Relaxed structures: Fm-3m Au(111) on I-42m Cu2HgGeS4(110)

11 cells of Au(111) on 2 of Cu2HgGeS4(110), with [2-31] along [1-10]; the film is strained by +3.1% and −2.3% in the plane and −0.5% along its normal. The learned potential PET-MAD placed the film on the substrate, for up to three pairs of terminations. DFT then relaxed up to 6 Å on each side of the interface, with the rest of the substrate held and the rest of the film rigid, and the same atoms of each slab alone.

The interface (Au55Cu24Ge12Hg12S48), relaxed in r2SCAN+rVV10:
151
Lattice="4.6348 6.2309 0 -8.3767 6.2309 0 0 0 48" pbc="T T F"
S -0.852 0.709 6.834
S -2.723 6.94 6.834
Cu -4.664 6.711 7.621
Cu 1.842 6.712 7.621
S -1.59 4.013 8.714
Ge -1.927 6.239 8.714
Ge 4.579 6.239 8.714
S -3.461 10.244 8.714
S -6.252 6.873 9.011
S 0.254 6.873 9.011
Hg -3.766 3.097 9.233
Hg -5.637 9.328 9.233
S -1.092 0.829 10.581
S -2.963 7.06 10.581
Cu -1.001 3.138 10.743
Cu -2.872 9.368 10.743
Cu -5.051 6.194 10.863
Cu 1.454 6.194 10.863
S 1.155 3.945 11.007
S -0.716 10.176 11.007
Hg 0 0 12.748
Ge -4.188 3.115 12.748
Ge 2.317 3.115 12.748
S -2.01 3.673 12.748
Hg -1.871 6.231 12.748
S -5.967 7.1 12.748
S 0.539 7.1 12.748
S -3.881 9.904 12.748
S -5.324 3.96 14.495
S 1.182 3.96 14.495
Cu -0.936 3.115 14.689
Cu -5.124 6.231 14.689
Cu 1.382 6.231 14.689
Cu -2.806 9.346 14.689
S -1.135 0.844 14.883
S -3.006 7.075 14.883
Ge 0 0 16.63
Hg -4.188 3.115 16.63
Hg 2.317 3.115 16.63
S -1.779 3.984 16.63
Ge -1.871 6.231 16.63
S -6.199 6.789 16.63
S 0.307 6.789 16.63
S -3.65 10.215 16.63
S -1.135 0.844 18.378
S -3.006 7.075 18.378
Cu -0.936 3.115 18.572
Cu -5.124 6.231 18.572
Cu 1.382 6.231 18.572
Cu -2.806 9.346 18.572
S -5.323 3.96 18.766
S 1.182 3.96 18.766
Hg 0 0 20.513
Ge -4.188 3.115 20.513
Ge 2.317 3.115 20.513
S -2.01 3.673 20.513
Hg -1.871 6.231 20.513
S -5.967 7.1 20.513
S 0.539 7.1 20.513
S -3.881 9.904 20.513
S -5.323 3.96 22.261
S 1.182 3.96 22.261
Cu -0.936 3.115 22.455
Cu -5.124 6.231 22.455
Cu 1.382 6.231 22.455
Cu -2.806 9.346 22.455
S -1.135 0.844 22.649
S -3.006 7.075 22.649
Ge 0 0 24.396
Hg -4.188 3.115 24.396
Hg 2.317 3.115 24.396
S -1.779 3.984 24.396
Ge -1.871 6.231 24.396
S -6.199 6.789 24.396
S 0.307 6.789 24.396
S -3.65 10.215 24.396
S -2.942 7.025 26.239
S 3.562 7.027 26.231
Cu -0.937 3.07 26.32
Cu -2.745 9.285 26.275
S 1.156 3.984 26.414
Cu -5.108 6.28 26.354
Cu 1.394 6.284 26.37
S -5.312 3.986 26.483
S -3.961 10.143 28.017
Ge -6.036 9.269 28.08
Ge 0.523 9.256 28.119
S -2.034 3.81 28.174
S -5.983 7.095 28.27
S 0.494 7.076 28.308
Hg -2.147 6.615 28.885
Hg -0.242 0.232 28.985
S 1.071 4.128 29.569
Cu -0.756 2.733 29.683
Cu -2.856 9.386 29.718
S -5.243 3.937 29.917
Au 2.922 7.254 31.402
Au -5.467 5.916 31.539
Au -2.691 6.242 31.526
Au 0.981 1.715 31.561
Au -3.434 3.294 31.613
Au 0.184 6.789 31.617
Au -4.522 8.533 31.57
Au -3.543 11.306 31.574
Au 2.065 4.498 31.716
Au -0.832 4.136 31.833
Au -1.705 8.884 31.863
Au -3.849 5.081 33.925
Au -5.757 7.352 33.95
Au -0.142 0.554 33.971
Au -1.983 2.768 33.983
Au 0.805 3.359 34.035
Au 1.734 6.207 33.964
Au -2.988 7.892 34.05
Au -4.763 10.201 34.004
Au -1.979 10.781 33.963
Au -1.087 5.719 34.053
Au -0.11 8.492 34.056
Au -0.434 2.209 36.328
Au -5.084 3.909 36.328
Au -2.297 4.475 36.328
Au 0.49 5.042 36.328
Au 3.277 5.608 36.328
Au -6.948 6.175 36.328
Au -4.16 6.741 36.328
Au -1.373 7.308 36.328
Au 1.414 7.874 36.328
Au -6.024 9.007 36.328
Au -3.237 9.573 36.328
Au 1.124 1.631 38.684
Au -3.526 3.33 38.684
Au -0.739 3.896 38.684
Au 2.048 4.463 38.684
Au -5.389 5.596 38.684
Au -2.602 6.162 38.684
Au 0.185 6.728 38.684
Au 2.972 7.295 38.684
Au -4.465 8.428 38.684
Au -1.678 8.994 38.684
Au -3.541 11.26 38.684
Au -0.108 0.482 41.095
Au -1.971 2.748 41.095
Au 0.816 3.314 41.095
Au -3.834 5.014 41.095
Au -1.047 5.58 41.095
Au 1.74 6.146 41.095
Au -5.697 7.279 41.095
Au -2.91 7.846 41.095
Au -0.123 8.412 41.095
Au -4.773 10.112 41.095
Au -1.986 10.678 41.095

The strained slab of Fm-3m Au(111) alone (Au55), relaxed in r2SCAN+rVV10:
55
Lattice="4.6348 6.2309 0 -8.3767 6.2309 0 0 0 23.04" pbc="T T F"
Au 1.107 1.793 6.826
Au -3.543 3.491 6.825
Au -0.757 4.059 6.825
Au 2.03 4.624 6.826
Au -5.407 5.757 6.826
Au -2.62 6.324 6.825
Au 0.167 6.891 6.825
Au 2.955 7.457 6.826
Au -4.482 8.589 6.826
Au -1.696 9.157 6.825
Au -3.559 11.422 6.826
Au -0.112 0.6 9.198
Au -1.975 2.867 9.198
Au 0.812 3.432 9.198
Au -3.838 5.132 9.198
Au -1.051 5.698 9.198
Au 1.736 6.265 9.198
Au -5.701 7.397 9.198
Au -2.914 7.964 9.198
Au -0.127 8.53 9.198
Au -4.778 10.23 9.198
Au -1.99 10.796 9.198
Au -0.429 2.24 11.528
Au -5.08 3.94 11.528
Au -2.293 4.506 11.528
Au 0.494 5.073 11.528
Au 3.281 5.639 11.528
Au -6.943 6.206 11.528
Au -4.156 6.772 11.528
Au -1.369 7.339 11.528
Au 1.418 7.905 11.528
Au -6.019 9.038 11.528
Au -3.232 9.604 11.528
Au 1.129 1.661 13.883
Au -3.521 3.361 13.883
Au -0.734 3.927 13.883
Au 2.053 4.494 13.883
Au -5.384 5.627 13.883
Au -2.597 6.193 13.883
Au 0.19 6.76 13.883
Au 2.977 7.326 13.883
Au -4.461 8.459 13.883
Au -1.673 9.025 13.883
Au -3.537 11.291 13.883
Au -0.103 0.513 16.294
Au -1.966 2.779 16.294
Au 0.821 3.345 16.294
Au -3.829 5.045 16.294
Au -1.042 5.611 16.294
Au 1.745 6.177 16.294
Au -5.693 7.31 16.294
Au -2.906 7.877 16.294
Au -0.118 8.443 16.294
Au -4.769 10.143 16.294
Au -1.982 10.709 16.294
